Relaxed structures: Fm-3m TiN(100) on Fm-3m CsF(100)

10 cells of TiN(100) on 5 of CsF(100), with [021] along [01-3]; the film is strained by −0.6% and −0.6% in the plane and +0.4% along its normal. The learned potential PET-MAD placed the film on the substrate, for up to three pairs of terminations. DFT then relaxed up to 6 Å on each side of the interface, with the rest of the substrate held and the rest of the film rigid, and the same atoms of each slab alone.

The interface (35 Cs, 35 F, 60 N and 60 Ti atoms), relaxed in r2SCAN+rVV10:
190
Lattice="4.2077 8.4155 0 -8.4155 4.2077 0 0 0 46.08" pbc="T T F"
Cs -0.002 0.002 7.119
Cs -4.21 4.209 7.119
Cs -0.002 4.209 7.119
Cs -4.21 8.417 7.119
Cs -0.002 8.417 7.119
F -2.109 2.104 7.23
F -6.317 6.312 7.23
F -2.109 6.312 7.23
F 2.099 6.312 7.23
F -2.109 10.52 7.23
F -0.001 0.008 10.063
Cs -2.097 2.112 10.133
F -4.209 4.216 10.063
F -0.001 4.216 10.063
Cs -6.305 6.32 10.133
Cs -2.097 6.32 10.133
Cs 2.111 6.32 10.133
F -4.209 8.424 10.063
F -0.001 8.424 10.063
Cs -2.097 10.527 10.133
Cs 0 0 13.122
F -2.104 2.104 13.122
Cs -4.208 4.208 13.122
Cs 0 4.208 13.122
F -6.312 6.312 13.122
F -2.104 6.312 13.122
F 2.104 6.312 13.122
Cs -4.208 8.415 13.122
Cs 0 8.415 13.122
F -2.104 10.519 13.122
F 0 0 16.097
Cs -2.104 2.104 16.097
F -4.208 4.208 16.097
F 0 4.208 16.097
Cs -6.312 6.312 16.097
Cs -2.104 6.312 16.097
Cs 2.104 6.312 16.097
F -4.208 8.415 16.097
F 0 8.415 16.097
Cs -2.104 10.519 16.097
Cs 0 0 19.073
F -2.104 2.104 19.073
Cs -4.208 4.208 19.073
Cs 0 4.208 19.073
F -6.312 6.312 19.073
F -2.104 6.312 19.073
F 2.104 6.312 19.073
Cs -4.208 8.415 19.073
Cs 0 8.415 19.073
F -2.104 10.519 19.073
F 0.058 4.158 21.975
Cs -2.101 6.341 22.003
Cs -2.136 10.488 22.033
Cs -2.124 2.157 22.068
F -4.212 4.206 22.085
Cs -6.312 6.244 22.079
Cs 2.104 6.297 22.059
F -4.32 8.381 22.069
F 4.123 8.455 22.12
F 0.097 8.427 22.163
F -2.122 6.314 24.759
F -2.098 10.571 24.769
Cs -0.018 4.274 25.032
Cs -4.164 8.332 25.204
Cs -0.187 8.419 25.245
Cs -4.147 4.202 25.256
Cs -4.203 12.619 25.277
F -1.712 2.439 26.106
F 2.069 5.616 26.149
F -6.691 6.376 26.081
N -0.15 0.998 28.238
Ti -1.45 2.679 28.248
N 0.257 3.988 28.183
N -2.697 4.403 28.227
N -5.597 4.792 28.249
Ti -6.86 6.499 28.219
N -2.256 7.352 28.232
N -5.165 7.773 28.228
Ti 1.971 5.281 28.253
N 0.667 6.95 28.257
N 1.076 9.841 28.282
N -1.828 10.283 28.265
N -4.745 10.729 28.268
Ti -1.003 5.664 28.43
Ti -4.369 3.116 28.489
Ti -3.928 6.084 28.463
Ti 2.363 8.18 28.473
Ti -0.583 8.608 28.508
Ti -3.503 9.037 28.482
Ti -3.077 11.955 28.48
N -6.881 6.504 30.342
Ti -0.141 1.075 30.418
N -1.405 2.712 30.354
N -4.36 3.14 30.441
Ti 0.286 3.952 30.379
Ti -2.654 4.365 30.434
Ti -5.63 4.847 30.442
N 1.944 5.238 30.357
N -0.992 5.646 30.4
N -3.937 6.082 30.419
Ti 0.697 6.89 30.445
Ti -5.243 7.778 30.416
N 2.381 8.184 30.427
N -3.525 9.025 30.437
N -3.1 11.98 30.433
Ti -2.263 7.342 30.461
N -0.565 8.595 30.455
Ti 1.127 9.871 30.458
Ti -1.828 10.288 30.478
Ti -4.792 10.697 30.452
N -0.149 1.035 32.546
Ti -1.407 2.716 32.489
Ti -4.354 3.139 32.508
N 0.272 3.975 32.532
Ti 1.953 5.236 32.489
Ti -0.991 5.658 32.49
Ti -3.938 6.077 32.496
Ti -6.885 6.5 32.487
N -5.204 7.763 32.546
Ti 2.376 8.184 32.499
Ti -0.574 8.602 32.514
Ti -3.52 9.022 32.506
Ti -3.096 11.974 32.503
N -2.671 4.395 32.552
N -5.62 4.821 32.556
N 0.692 6.918 32.557
N -2.256 7.341 32.565
N 1.114 9.868 32.564
N -1.832 10.288 32.574
N -4.78 10.706 32.559
N -1.411 2.713 34.628
N -4.356 3.134 34.628
N 1.955 5.238 34.628
N -0.99 5.659 34.628
N -3.936 6.079 34.628
N -6.881 6.5 34.628
N 2.376 8.183 34.628
N -0.57 8.604 34.628
N -3.515 9.025 34.628
N -3.094 11.97 34.628
Ti -0.151 1.031 34.658
Ti 0.27 3.977 34.658
Ti -2.675 4.398 34.658
Ti -5.621 4.818 34.658
Ti 0.691 6.922 34.658
Ti -2.255 7.343 34.658
Ti -5.2 7.764 34.658
Ti 1.112 9.868 34.658
Ti -1.834 10.289 34.658
Ti -4.779 10.709 34.658
Ti -1.413 2.713 36.742
Ti -4.358 3.134 36.742
Ti 1.953 5.237 36.742
Ti -0.992 5.658 36.742
Ti -3.938 6.079 36.742
Ti -6.883 6.5 36.742
Ti 2.374 8.183 36.742
Ti -0.571 8.604 36.742
Ti -3.517 9.024 36.742
Ti -3.096 11.97 36.742
N -0.148 1.03 36.763
N 0.272 3.975 36.763
N -2.673 4.396 36.763
N -5.619 4.816 36.763
N 0.693 6.92 36.763
N -2.252 7.341 36.763
N -5.198 7.762 36.763
N 1.114 9.866 36.763
N -1.831 10.287 36.763
N -4.777 10.707 36.763
Ti -0.149 1.029 38.749
Ti 0.272 3.975 38.749
Ti -2.673 4.396 38.749
Ti -5.619 4.816 38.749
Ti 0.693 6.92 38.749
Ti -2.252 7.341 38.749
Ti -5.198 7.762 38.749
Ti 1.114 9.866 38.749
Ti -1.832 10.286 38.749
Ti -4.777 10.707 38.749
N -1.41 2.714 38.938
N -4.355 3.135 38.938
N 1.956 5.239 38.938
N -0.989 5.659 38.938
N -3.934 6.08 38.938
N -6.88 6.501 38.938
N 2.377 8.184 38.938
N -0.568 8.605 38.938
N -3.514 9.026 38.938
N -3.093 11.971 38.938

The strained slab of Fm-3m TiN(100) alone (60 N and 60 Ti atoms), relaxed in r2SCAN+rVV10:
120
Lattice="4.2077 8.4155 0 -8.4155 4.2077 0 0 0 24" pbc="T T F"
N -0.15 1.032 6.663
N 0.27 3.978 6.663
N -2.675 4.399 6.663
N -5.621 4.819 6.664
N 0.691 6.923 6.663
N -2.254 7.344 6.664
N -5.2 7.765 6.663
N 1.112 9.869 6.664
N -1.833 10.29 6.663
N -4.779 10.71 6.664
Ti -1.413 2.716 6.843
Ti -4.358 3.136 6.843
Ti 1.953 5.24 6.843
Ti -0.992 5.661 6.843
Ti -3.937 6.082 6.843
Ti -6.883 6.503 6.843
Ti 2.374 8.186 6.843
Ti -0.571 8.606 6.843
Ti -3.517 9.027 6.843
Ti -3.096 11.973 6.843
N -1.413 2.716 8.823
N -4.358 3.136 8.823
N 1.954 5.24 8.823
N -0.992 5.661 8.823
N -3.937 6.082 8.823
N -6.883 6.503 8.823
N 2.375 8.186 8.823
N -0.571 8.607 8.823
N -3.516 9.027 8.823
N -3.095 11.973 8.823
Ti -0.15 1.033 8.866
Ti 0.271 3.978 8.866
Ti -2.675 4.399 8.866
Ti -5.62 4.82 8.866
Ti 0.691 6.924 8.866
Ti -2.254 7.344 8.866
Ti -5.199 7.765 8.866
Ti 1.112 9.869 8.866
Ti -1.833 10.29 8.866
Ti -4.779 10.71 8.867
Ti -1.412 2.716 10.912
Ti -4.357 3.137 10.912
Ti 1.954 5.24 10.912
Ti -0.991 5.661 10.912
Ti -3.937 6.082 10.912
Ti -6.882 6.503 10.912
Ti 2.375 8.186 10.912
Ti -0.571 8.607 10.912
Ti -3.516 9.027 10.912
Ti -3.095 11.973 10.912
N -0.15 1.033 10.977
N 0.271 3.978 10.977
N -2.674 4.399 10.977
N -5.62 4.82 10.977
N 0.692 6.924 10.977
N -2.254 7.344 10.977
N -5.199 7.765 10.977
N 1.112 9.869 10.977
N -1.833 10.29 10.977
N -4.778 10.711 10.977
N -1.411 2.715 13.047
N -4.357 3.136 13.047
N 1.955 5.24 13.047
N -0.99 5.661 13.047
N -3.936 6.081 13.047
N -6.881 6.502 13.047
N 2.376 8.185 13.047
N -0.57 8.606 13.047
N -3.515 9.027 13.047
N -3.094 11.972 13.047
Ti -0.151 1.034 13.077
Ti 0.27 3.979 13.077
Ti -2.675 4.4 13.077
Ti -5.621 4.821 13.077
Ti 0.691 6.925 13.077
Ti -2.255 7.345 13.077
Ti -5.2 7.766 13.077
Ti 1.112 9.87 13.077
Ti -1.834 10.291 13.077
Ti -4.779 10.712 13.077
N -0.149 1.032 15.181
Ti -1.413 2.715 15.161
Ti -4.358 3.136 15.161
N 0.272 3.977 15.181
N -2.673 4.398 15.181
N -5.619 4.819 15.181
Ti 1.953 5.24 15.161
Ti -0.992 5.66 15.161
Ti -3.938 6.081 15.161
Ti -6.883 6.502 15.161
N 0.693 6.923 15.181
N -2.252 7.343 15.181
N -5.198 7.764 15.181
Ti 2.374 8.185 15.161
Ti -0.571 8.606 15.161
Ti -3.517 9.027 15.161
N 1.114 9.868 15.181
N -1.832 10.289 15.181
N -4.777 10.71 15.181
Ti -3.096 11.972 15.161
Ti -0.149 1.032 17.168
Ti 0.272 3.977 17.168
Ti -2.673 4.398 17.168
Ti -5.619 4.819 17.168
Ti 0.693 6.922 17.168
Ti -2.253 7.343 17.168
Ti -5.198 7.764 17.168
Ti 1.114 9.868 17.168
Ti -1.832 10.289 17.168
Ti -4.777 10.71 17.168
N -1.41 2.716 17.357
N -4.355 3.137 17.357
N 1.956 5.241 17.357
N -0.989 5.662 17.357
N -3.935 6.082 17.357
N -6.88 6.503 17.357
N 2.377 8.186 17.357
N -0.568 8.607 17.357
N -3.514 9.028 17.357
N -3.093 11.973 17.357
